Relaxed structures from a DFT study of B on Si's site in SiC (P63mc)

They can include metastable forms and reference structures, such as a clean host or a free molecule. Learned potentials proposed many of the starting structures, and made any amorphous part.

A periodic cell (1 B, 200 C and 199 Si atoms, charge -1), relaxed in r2SCAN:
400
Lattice="15.3893 0 0 -7.6947 13.3275 0 0 0 20.1545" pbc="T T T"
Si 3.076 -0.001 0.003
Si 6.157 -0.001 0.003
Si 1.539 2.666 0.003
Si 4.617 2.668 0.003
Si 7.694 2.666 0.003
Si 10.772 2.663 0.002
Si 13.85 2.663 0.002
Si -3.078 5.331 0.001
Si 0.002 5.332 0.002
Si 3.081 5.339 0.007
Si 6.152 5.339 0.007
Si 9.231 5.332 0.002
Si -1.537 7.998 0.002
Si 1.544 8 0.005
Si 4.617 8.022 0.048
Si 7.689 8 0.005
Si 10.77 7.998 0.002
Si 3.099 10.65 0.048
Si 6.134 10.65 0.048
Si -3.078 10.662 0.003
Si 0.008 10.661 0.007
Si 9.225 10.661 0.007
Si 1.544 13.321 0.007
Si 4.616 13.321 0.005
Si 7.689 13.321 0.007
C 3.075 -0.001 1.891
C 6.158 -0.001 1.891
C 12.311 0 1.889
C 1.537 2.666 1.891
C 4.617 2.668 1.891
C 7.696 2.666 1.891
C 10.773 2.665 1.89
C 13.849 2.665 1.89
C -3.078 5.331 1.89
C 0 5.332 1.89
C 3.083 5.348 1.893
C 6.15 5.348 1.893
C 9.233 5.332 1.89
C -1.538 7.996 1.89
C 1.539 7.997 1.889
C 7.694 7.997 1.889
C 10.771 7.996 1.89
C 4.617 8.108 1.93
C 3.174 10.607 1.93
C 6.059 10.607 1.93
C -3.078 10.661 1.891
C 0.017 10.659 1.893
C 9.216 10.659 1.893
C 1.551 13.314 1.893
C 7.682 13.314 1.893
Si -0.005 1.768 2.519
Si 3.077 1.778 2.519
Si 6.156 1.778 2.519
Si 9.238 1.768 2.519
Si 12.311 1.769 2.519
Si -1.538 4.442 2.519
Si 10.771 4.442 2.519
Si 1.544 4.451 2.519
Si 4.617 4.453 2.518
Si 7.689 4.451 2.519
Si -3.078 7.11 2.519
Si 0.007 7.112 2.519
Si 9.226 7.112 2.519
Si 3.104 7.152 2.517
Si 6.129 7.152 2.517
Si -4.627 9.774 2.519
Si -1.529 9.774 2.519
Si 1.589 9.775 2.517
B 4.617 9.774 2.515
Si 7.644 9.775 2.517
Si -6.165 12.434 2.518
Si -3.078 12.438 2.519
Si 0.009 12.434 2.518
Si 3.102 12.395 2.517
Si 6.131 12.395 2.517
C 4.617 9.774 4.301
C -0.001 1.776 4.415
C 3.078 1.777 4.415
C 6.156 1.777 4.415
C 9.234 1.776 4.415
C 12.311 1.777 4.415
C -1.539 4.443 4.415
C 1.539 4.444 4.415
C 4.617 4.444 4.415
C 7.694 4.444 4.415
C 10.772 4.443 4.415
C -3.078 7.108 4.415
C 0 7.108 4.415
C 3.077 7.111 4.414
C 6.157 7.111 4.414
C 9.233 7.108 4.415
C -4.618 9.774 4.415
C -1.538 9.774 4.415
C 1.54 9.772 4.414
C 7.693 9.772 4.414
C -6.157 12.438 4.415
C -3.078 12.439 4.415
C 0.001 12.438 4.415
C 3.08 12.439 4.414
C 6.153 12.439 4.414
Si 3.075 -0.001 5.035
Si 6.158 -0.001 5.035
Si 1.538 2.666 5.035
Si 4.617 2.668 5.035
Si 7.696 2.666 5.035
Si 10.773 2.664 5.035
Si 13.849 2.664 5.035
Si -3.078 5.331 5.036
Si 0.001 5.333 5.035
Si 3.079 5.34 5.032
Si 6.154 5.34 5.032
Si 9.232 5.333 5.035
Si -1.537 7.997 5.035
Si 1.544 8 5.032
Si 4.617 8.03 4.996
Si 7.69 8 5.032
Si 10.77 7.997 5.035
Si 3.107 10.645 4.996
Si 6.126 10.645 4.996
Si -3.078 10.661 5.035
Si 0.008 10.659 5.032
Si 9.225 10.659 5.032
Si 1.546 13.322 5.032
Si 4.617 13.322 5.032
Si 7.687 13.322 5.032
C -0.001 0 6.925
C 3.077 0 6.926
C 6.156 0 6.926
C 9.234 0 6.925
C 12.311 0 6.926
C -1.539 2.666 6.927
C 1.539 2.666 6.926
C 4.617 2.666 6.926
C 7.694 2.666 6.926
C 10.772 2.666 6.927
C -3.078 5.331 6.927
C 0 5.331 6.927
C 3.078 5.332 6.925
C 6.155 5.332 6.925
C 9.233 5.331 6.927
C -4.617 7.997 6.927
C -1.539 7.997 6.927
C 1.539 7.997 6.926
C 4.617 8.004 6.909
C 7.695 7.997 6.926
C -6.157 10.662 6.925
C -3.078 10.662 6.926
C 0.001 10.662 6.925
C 3.084 10.659 6.909
C 6.15 10.659 6.909
Si 4.617 6.229 7.545
Si 3.082 8.888 7.545
Si 6.151 8.888 7.545
Si 1.546 11.546 7.545
Si 4.617 11.546 7.545
Si 7.687 11.546 7.545
Si 1.537 0.887 7.554
Si 4.617 0.889 7.555
Si 7.696 0.887 7.554
Si 10.773 0.887 7.554
Si 13.849 0.887 7.554
Si 0 3.554 7.556
Si 3.078 3.556 7.554
Si 6.155 3.556 7.554
Si 9.233 3.554 7.556
Si 12.311 3.554 7.556
Si -1.539 6.22 7.556
Si 1.54 6.222 7.554
Si 7.693 6.222 7.554
Si 10.772 6.22 7.556
Si -3.078 8.885 7.556
Si 0.002 8.885 7.554
Si 9.231 8.885 7.554
Si -4.619 11.55 7.554
Si -1.537 11.55 7.554
C 4.617 6.222 9.447
C 3.078 8.885 9.448
C 6.155 8.885 9.448
C 1.541 11.55 9.447
C 7.692 11.55 9.447
C 4.617 11.55 9.448
C 1.538 0.888 9.452
C 4.616 0.889 9.453
C 7.695 0.888 9.452
C 10.772 0.889 9.452
C 13.85 0.889 9.452
C 0 3.554 9.453
C 3.078 3.555 9.452
C 6.155 3.555 9.452
C 9.233 3.554 9.453
C 12.311 3.554 9.454
C -1.539 6.22 9.454
C 1.539 6.22 9.452
C 7.694 6.22 9.452
C 10.772 6.22 9.454
C -3.078 8.885 9.453
C 0 8.885 9.452
C 9.233 8.885 9.452
C -4.617 11.551 9.452
C -1.539 11.551 9.452
Si 3.077 0 10.075
Si 6.156 0 10.075
Si -1.539 2.665 10.075
Si 1.539 2.666 10.075
Si 4.617 2.666 10.075
Si 7.694 2.666 10.075
Si 10.772 2.665 10.075
Si -3.078 5.331 10.076
Si 0.001 5.331 10.075
Si 3.079 5.333 10.073
Si 6.154 5.333 10.073
Si 9.232 5.331 10.075
Si -4.618 7.997 10.075
Si -1.539 7.997 10.075
Si 1.54 7.998 10.073
Si 4.617 7.998 10.072
Si 7.693 7.998 10.073
Si -3.078 10.662 10.075
Si 0.002 10.662 10.073
Si 3.079 10.661 10.072
Si 6.154 10.661 10.072
Si 9.231 10.662 10.073
Si 1.54 13.326 10.073
Si 4.616 13.326 10.073
Si 7.694 13.326 10.073
C 0 -0.001 11.965
C 3.077 0 11.966
C 6.156 0 11.966
C 9.233 -0.001 11.965
C 12.311 0 11.965
C -1.539 2.665 11.966
C 1.539 2.666 11.966
C 4.617 2.666 11.966
C 7.694 2.666 11.966
C 10.772 2.665 11.966
C -3.078 5.331 11.966
C 0 5.331 11.966
C 3.078 5.332 11.965
C 6.155 5.332 11.965
C 9.233 5.331 11.966
C -4.617 7.997 11.966
C -1.539 7.997 11.966
C 1.539 7.997 11.965
C 4.617 7.997 11.964
C 7.694 7.997 11.965
C -6.157 10.663 11.965
C -3.078 10.662 11.966
C 0 10.662 11.965
C 3.078 10.662 11.964
C 6.155 10.662 11.964
Si 0 1.776 12.597
Si 3.078 1.777 12.597
Si 6.155 1.777 12.597
Si 9.233 1.776 12.597
Si 12.311 1.776 12.597
Si -1.539 4.442 12.597
Si 1.54 4.443 12.597
Si 4.617 4.443 12.597
Si 7.693 4.443 12.597
Si 10.772 4.443 12.597
Si -3.078 7.109 12.597
Si 0.001 7.109 12.597
Si 3.078 7.109 12.597
Si 6.155 7.109 12.597
Si 9.232 7.109 12.597
Si -4.618 9.774 12.597
Si -1.538 9.774 12.597
Si 1.54 9.774 12.597
Si 4.617 9.774 12.596
Si 7.693 9.774 12.597
Si -6.157 12.439 12.597
Si -3.078 12.439 12.597
Si 0 12.439 12.597
Si 3.078 12.438 12.597
Si 6.155 12.438 12.597
C 0 1.776 14.494
C 3.078 1.777 14.494
C 6.155 1.777 14.494
C 9.233 1.776 14.494
C 12.311 1.776 14.493
C -1.539 4.443 14.493
C 1.54 4.443 14.494
C 4.617 4.443 14.494
C 7.693 4.443 14.494
C 10.772 4.443 14.493
C -3.078 7.109 14.493
C 0 7.109 14.493
C 3.078 7.109 14.493
C 6.155 7.109 14.493
C 9.233 7.109 14.493
C -4.618 9.774 14.494
C -1.538 9.774 14.494
C 1.539 9.774 14.493
C 4.617 9.774 14.492
C 7.694 9.774 14.493
C -6.156 12.439 14.494
C -3.078 12.439 14.494
C 0 12.439 14.494
C 3.078 12.439 14.493
C 6.155 12.439 14.493
Si 3.077 0 15.118
Si 6.156 0 15.118
Si 12.311 -0.001 15.119
Si -1.539 2.665 15.118
Si 1.539 2.666 15.118
Si 4.617 2.666 15.118
Si 7.694 2.666 15.118
Si 10.772 2.665 15.118
Si -3.078 5.331 15.117
Si 0 5.332 15.117
Si 3.079 5.333 15.12
Si 6.154 5.333 15.12
Si 9.233 5.332 15.118
Si -4.618 7.997 15.117
Si -1.539 7.997 15.118
Si 1.54 7.997 15.119
Si 4.617 7.998 15.12
Si 7.693 7.997 15.119
Si -3.078 10.662 15.118
Si 0.002 10.663 15.12
Si 3.078 10.662 15.12
Si 6.155 10.662 15.12
Si 9.232 10.663 15.12
Si 1.539 13.326 15.12
Si 7.694 13.326 15.12
C 3.077 0 17.007
C 6.156 0 17.007
C 12.311 -0.001 17.007
C -1.539 2.665 17.006
C 1.539 2.665 17.007
C 4.617 2.666 17.007
C 7.694 2.665 17.007
C 10.772 2.665 17.006
C -3.078 5.331 17.005
C 0 5.331 17.006
C 3.079 5.333 17.009
C 6.154 5.333 17.009
C 9.233 5.331 17.006
C -4.617 7.997 17.006
C -1.539 7.997 17.006
C 1.54 7.997 17.007
C 4.617 7.999 17.006
C 7.693 7.997 17.007
C -3.078 10.663 17.007
C 0.002 10.663 17.009
C 3.079 10.661 17.006
C 6.154 10.661 17.006
C 9.231 10.663 17.009
C 1.54 13.325 17.009
C 7.694 13.325 17.009
Si 1.537 0.887 17.64
Si 4.617 0.889 17.639
Si 7.696 0.887 17.64
Si 10.773 0.887 17.64
Si 13.849 0.887 17.64
Si 0 3.554 17.638
Si 3.078 3.556 17.64
Si 6.155 3.556 17.64
Si 9.233 3.554 17.638
Si 12.311 3.554 17.638
Si -1.539 6.22 17.638
Si 1.54 6.221 17.64
Si 4.617 6.228 17.65
Si 7.693 6.221 17.64
Si 10.772 6.22 17.638
Si -3.078 8.885 17.638
Si 0.002 8.885 17.64
Si 3.08 8.887 17.647
Si 6.153 8.887 17.647
Si 9.232 8.885 17.64
Si -4.619 11.55 17.64
Si -1.537 11.55 17.64
Si 1.546 11.547 17.65
Si 4.617 11.548 17.647
Si 7.687 11.547 17.65
C 1.536 0.887 19.535
C 4.617 0.889 19.534
C 7.697 0.887 19.535
C 10.773 0.888 19.533
C 13.849 0.888 19.533
C -0.001 3.554 19.532
C 3.078 3.557 19.535
C 6.155 3.557 19.535
C 9.234 3.554 19.532
C 12.311 3.554 19.532
C -1.539 6.22 19.532
C 1.539 6.221 19.533
C 4.617 6.233 19.546
C 7.694 6.221 19.533
C 10.772 6.22 19.532
C -3.078 8.885 19.532
C 0.001 8.885 19.533
C 3.079 8.886 19.534
C 6.154 8.886 19.534
C 9.233 8.885 19.533
C -4.62 11.549 19.535
C -1.537 11.549 19.535
C 1.551 11.544 19.546
C 4.617 11.549 19.534
C 7.682 11.544 19.546

The perfect supercell (200 C and 200 Si atoms), relaxed in HSEsol:
400
Lattice="15.3109 0 0 -7.6554 13.2596 0 0 0 20.0429" pbc="T T T"
Si 0 0 -0.001
Si 3.062 0 -0.001
Si 6.124 0 -0.001
Si 9.186 0 -0.001
Si 12.248 0 -0.001
Si -1.531 2.652 -0.001
Si 1.531 2.652 -0.001
Si 4.593 2.652 -0.001
Si 7.655 2.652 -0.001
Si 10.717 2.652 -0.001
Si -3.062 5.304 -0.001
Si 0 5.304 -0.001
Si 3.062 5.304 -0.001
Si 6.124 5.304 -0.001
Si 9.186 5.304 -0.001
Si -4.594 7.956 -0.001
Si -1.531 7.956 -0.001
Si 1.531 7.956 -0.001
Si 4.593 7.956 -0.001
Si 7.655 7.956 -0.001
Si -6.125 10.608 -0.001
Si -3.062 10.608 -0.001
Si 0 10.608 -0.001
Si 3.062 10.608 -0.001
Si 6.124 10.608 -0.001
C 0 0 1.879
C 3.062 0 1.879
C 6.124 0 1.879
C 9.186 0 1.879
C 12.248 0 1.879
C -1.531 2.652 1.879
C 1.531 2.652 1.879
C 4.593 2.652 1.879
C 7.655 2.652 1.879
C 10.717 2.652 1.879
C -3.062 5.304 1.879
C 0 5.304 1.879
C 3.062 5.304 1.879
C 6.124 5.304 1.879
C 9.186 5.304 1.879
C -4.594 7.956 1.879
C -1.531 7.956 1.879
C 1.531 7.956 1.879
C 4.593 7.956 1.879
C 7.655 7.956 1.879
C -6.125 10.608 1.879
C -3.062 10.608 1.879
C 0 10.608 1.879
C 3.062 10.608 1.879
C 6.124 10.608 1.879
Si 0 1.768 2.505
Si 3.062 1.768 2.505
Si 6.124 1.768 2.505
Si 9.186 1.768 2.505
Si 12.248 1.768 2.505
Si -1.531 4.42 2.505
Si 1.531 4.42 2.505
Si 4.593 4.42 2.505
Si 7.655 4.42 2.505
Si 10.717 4.42 2.505
Si -3.062 7.072 2.505
Si 0 7.072 2.505
Si 3.062 7.072 2.505
Si 6.124 7.072 2.505
Si 9.186 7.072 2.505
Si -4.594 9.724 2.505
Si -1.531 9.724 2.505
Si 1.531 9.724 2.505
Si 4.593 9.724 2.505
Si 7.655 9.724 2.505
Si -6.125 12.376 2.505
Si -3.062 12.376 2.505
Si 0 12.376 2.505
Si 3.062 12.376 2.505
Si 6.124 12.376 2.505
C 0 1.768 4.391
C 3.062 1.768 4.391
C 6.124 1.768 4.391
C 9.186 1.768 4.391
C 12.248 1.768 4.391
C -1.531 4.42 4.391
C 1.531 4.42 4.391
C 4.593 4.42 4.391
C 7.655 4.42 4.391
C 10.717 4.42 4.391
C -3.062 7.072 4.391
C 0 7.072 4.391
C 3.062 7.072 4.391
C 6.124 7.072 4.391
C 9.186 7.072 4.391
C -4.594 9.724 4.391
C -1.531 9.724 4.391
C 1.531 9.724 4.391
C 4.593 9.724 4.391
C 7.655 9.724 4.391
C -6.125 12.376 4.391
C -3.062 12.376 4.391
C 0 12.376 4.391
C 3.062 12.376 4.391
C 6.124 12.376 4.391
Si 0 0 5.01
Si 3.062 0 5.01
Si 6.124 0 5.01
Si 9.186 0 5.01
Si 12.248 0 5.01
Si -1.531 2.652 5.01
Si 1.531 2.652 5.01
Si 4.593 2.652 5.01
Si 7.655 2.652 5.01
Si 10.717 2.652 5.01
Si -3.062 5.304 5.01
Si 0 5.304 5.01
Si 3.062 5.304 5.01
Si 6.124 5.304 5.01
Si 9.186 5.304 5.01
Si -4.594 7.956 5.01
Si -1.531 7.956 5.01
Si 1.531 7.956 5.01
Si 4.593 7.956 5.01
Si 7.655 7.956 5.01
Si -6.125 10.608 5.01
Si -3.062 10.608 5.01
Si 0 10.608 5.01
Si 3.062 10.608 5.01
Si 6.124 10.608 5.01
C 0 0 6.89
C 3.062 0 6.89
C 6.124 0 6.89
C 9.186 0 6.89
C 12.248 0 6.89
C -1.531 2.652 6.89
C 1.531 2.652 6.89
C 4.593 2.652 6.89
C 7.655 2.652 6.89
C 10.717 2.652 6.89
C -3.062 5.304 6.89
C 0 5.304 6.89
C 3.062 5.304 6.89
C 6.124 5.304 6.89
C 9.186 5.304 6.89
C -4.594 7.956 6.89
C -1.531 7.956 6.89
C 1.531 7.956 6.89
C 4.593 7.956 6.89
C 7.655 7.956 6.89
C -6.125 10.608 6.89
C -3.062 10.608 6.89
C 0 10.608 6.89
C 3.062 10.608 6.89
C 6.124 10.608 6.89
Si 1.531 0.884 7.516
Si 4.593 0.884 7.516
Si 7.655 0.884 7.516
Si 10.717 0.884 7.516
Si 13.779 0.884 7.516
Si 0 3.536 7.516
Si 3.062 3.536 7.516
Si 6.124 3.536 7.516
Si 9.186 3.536 7.516
Si 12.248 3.536 7.516
Si -1.531 6.188 7.516
Si 1.531 6.188 7.516
Si 4.593 6.188 7.516
Si 7.655 6.188 7.516
Si 10.717 6.188 7.516
Si -3.062 8.84 7.516
Si 0 8.84 7.516
Si 3.062 8.84 7.516
Si 6.124 8.84 7.516
Si 9.186 8.84 7.516
Si -4.594 11.492 7.516
Si -1.531 11.492 7.516
Si 1.531 11.492 7.516
Si 4.593 11.492 7.516
Si 7.655 11.492 7.516
C 1.531 0.884 9.402
C 4.593 0.884 9.402
C 7.655 0.884 9.402
C 10.717 0.884 9.402
C 13.779 0.884 9.402
C 0 3.536 9.402
C 3.062 3.536 9.402
C 6.124 3.536 9.402
C 9.186 3.536 9.402
C 12.248 3.536 9.402
C -1.531 6.188 9.402
C 1.531 6.188 9.402
C 4.593 6.188 9.402
C 7.655 6.188 9.402
C 10.717 6.188 9.402
C -3.062 8.84 9.402
C 0 8.84 9.402
C 3.062 8.84 9.402
C 6.124 8.84 9.402
C 9.186 8.84 9.402
C -4.594 11.492 9.402
C -1.531 11.492 9.402
C 1.531 11.492 9.402
C 4.593 11.492 9.402
C 7.655 11.492 9.402
Si 0 0 10.021
Si 3.062 0 10.021
Si 6.124 0 10.021
Si 9.186 0 10.021
Si 12.248 0 10.021
Si -1.531 2.652 10.021
Si 1.531 2.652 10.021
Si 4.593 2.652 10.021
Si 7.655 2.652 10.021
Si 10.717 2.652 10.021
Si -3.062 5.304 10.021
Si 0 5.304 10.021
Si 3.062 5.304 10.021
Si 6.124 5.304 10.021
Si 9.186 5.304 10.021
Si -4.594 7.956 10.021
Si -1.531 7.956 10.021
Si 1.531 7.956 10.021
Si 4.593 7.956 10.021
Si 7.655 7.956 10.021
Si -6.125 10.608 10.021
Si -3.062 10.608 10.021
Si 0 10.608 10.021
Si 3.062 10.608 10.021
Si 6.124 10.608 10.021
C 0 0 11.9
C 3.062 0 11.9
C 6.124 0 11.9
C 9.186 0 11.9
C 12.248 0 11.9
C -1.531 2.652 11.9
C 1.531 2.652 11.9
C 4.593 2.652 11.9
C 7.655 2.652 11.9
C 10.717 2.652 11.9
C -3.062 5.304 11.9
C 0 5.304 11.9
C 3.062 5.304 11.9
C 6.124 5.304 11.9
C 9.186 5.304 11.9
C -4.594 7.956 11.9
C -1.531 7.956 11.9
C 1.531 7.956 11.9
C 4.593 7.956 11.9
C 7.655 7.956 11.9
C -6.125 10.608 11.9
C -3.062 10.608 11.9
C 0 10.608 11.9
C 3.062 10.608 11.9
C 6.124 10.608 11.9
Si 0 1.768 12.527
Si 3.062 1.768 12.527
Si 6.124 1.768 12.527
Si 9.186 1.768 12.527
Si 12.248 1.768 12.527
Si -1.531 4.42 12.527
Si 1.531 4.42 12.527
Si 4.593 4.42 12.527
Si 7.655 4.42 12.527
Si 10.717 4.42 12.527
Si -3.062 7.072 12.527
Si 0 7.072 12.527
Si 3.062 7.072 12.527
Si 6.124 7.072 12.527
Si 9.186 7.072 12.527
Si -4.594 9.724 12.527
Si -1.531 9.724 12.527
Si 1.531 9.724 12.527
Si 4.593 9.724 12.527
Si 7.655 9.724 12.527
Si -6.125 12.376 12.527
Si -3.062 12.376 12.527
Si 0 12.376 12.527
Si 3.062 12.376 12.527
Si 6.124 12.376 12.527
C 0 1.768 14.412
C 3.062 1.768 14.412
C 6.124 1.768 14.412
C 9.186 1.768 14.412
C 12.248 1.768 14.412
C -1.531 4.42 14.412
C 1.531 4.42 14.412
C 4.593 4.42 14.412
C 7.655 4.42 14.412
C 10.717 4.42 14.412
C -3.062 7.072 14.412
C 0 7.072 14.412
C 3.062 7.072 14.412
C 6.124 7.072 14.412
C 9.186 7.072 14.412
C -4.594 9.724 14.412
C -1.531 9.724 14.412
C 1.531 9.724 14.412
C 4.593 9.724 14.412
C 7.655 9.724 14.412
C -6.125 12.376 14.412
C -3.062 12.376 14.412
C 0 12.376 14.412
C 3.062 12.376 14.412
C 6.124 12.376 14.412
Si 0 0 15.031
Si 3.062 0 15.031
Si 6.124 0 15.031
Si 9.186 0 15.031
Si 12.248 0 15.031
Si -1.531 2.652 15.031
Si 1.531 2.652 15.031
Si 4.593 2.652 15.031
Si 7.655 2.652 15.031
Si 10.717 2.652 15.031
Si -3.062 5.304 15.031
Si 0 5.304 15.031
Si 3.062 5.304 15.031
Si 6.124 5.304 15.031
Si 9.186 5.304 15.031
Si -4.593 7.956 15.031
Si -1.531 7.956 15.031
Si 1.531 7.956 15.031
Si 4.593 7.956 15.031
Si 7.655 7.956 15.031
Si -6.125 10.608 15.031
Si -3.062 10.608 15.031
Si 0 10.608 15.031
Si 3.062 10.608 15.031
Si 6.124 10.608 15.031
C 0 0 16.911
C 3.062 0 16.911
C 6.124 0 16.911
C 9.186 0 16.911
C 12.248 0 16.911
C -1.531 2.652 16.911
C 1.531 2.652 16.911
C 4.593 2.652 16.911
C 7.655 2.652 16.911
C 10.717 2.652 16.911
C -3.062 5.304 16.911
C 0 5.304 16.911
C 3.062 5.304 16.911
C 6.124 5.304 16.911
C 9.186 5.304 16.911
C -4.594 7.956 16.911
C -1.531 7.956 16.911
C 1.531 7.956 16.911
C 4.593 7.956 16.911
C 7.655 7.956 16.911
C -6.125 10.608 16.911
C -3.062 10.608 16.911
C 0 10.608 16.911
C 3.062 10.608 16.911
C 6.124 10.608 16.911
Si 1.531 0.884 17.537
Si 4.593 0.884 17.537
Si 7.655 0.884 17.537
Si 10.717 0.884 17.537
Si 13.78 0.884 17.537
Si 0 3.536 17.537
Si 3.062 3.536 17.537
Si 6.124 3.536 17.537
Si 9.186 3.536 17.537
Si 12.248 3.536 17.537
Si -1.531 6.188 17.537
Si 1.531 6.188 17.537
Si 4.593 6.188 17.537
Si 7.655 6.188 17.537
Si 10.717 6.188 17.537
Si -3.062 8.84 17.537
Si 0 8.84 17.537
Si 3.062 8.84 17.537
Si 6.124 8.84 17.537
Si 9.186 8.84 17.537
Si -4.594 11.492 17.537
Si -1.531 11.492 17.537
Si 1.531 11.492 17.537
Si 4.593 11.492 17.537
Si 7.655 11.492 17.537
C 1.531 0.884 19.423
C 4.593 0.884 19.423
C 7.655 0.884 19.423
C 10.717 0.884 19.423
C 13.78 0.884 19.423
C 0 3.536 19.423
C 3.062 3.536 19.423
C 6.124 3.536 19.423
C 9.186 3.536 19.423
C 12.248 3.536 19.423
C -1.531 6.188 19.423
C 1.531 6.188 19.423
C 4.593 6.188 19.423
C 7.655 6.188 19.423
C 10.717 6.188 19.423
C -3.062 8.84 19.423
C 0 8.84 19.423
C 3.062 8.84 19.423
C 6.124 8.84 19.423
C 9.186 8.84 19.423
C -4.594 11.492 19.423
C -1.531 11.492 19.423
C 1.531 11.492 19.423
C 4.593 11.492 19.423
C 7.655 11.492 19.423
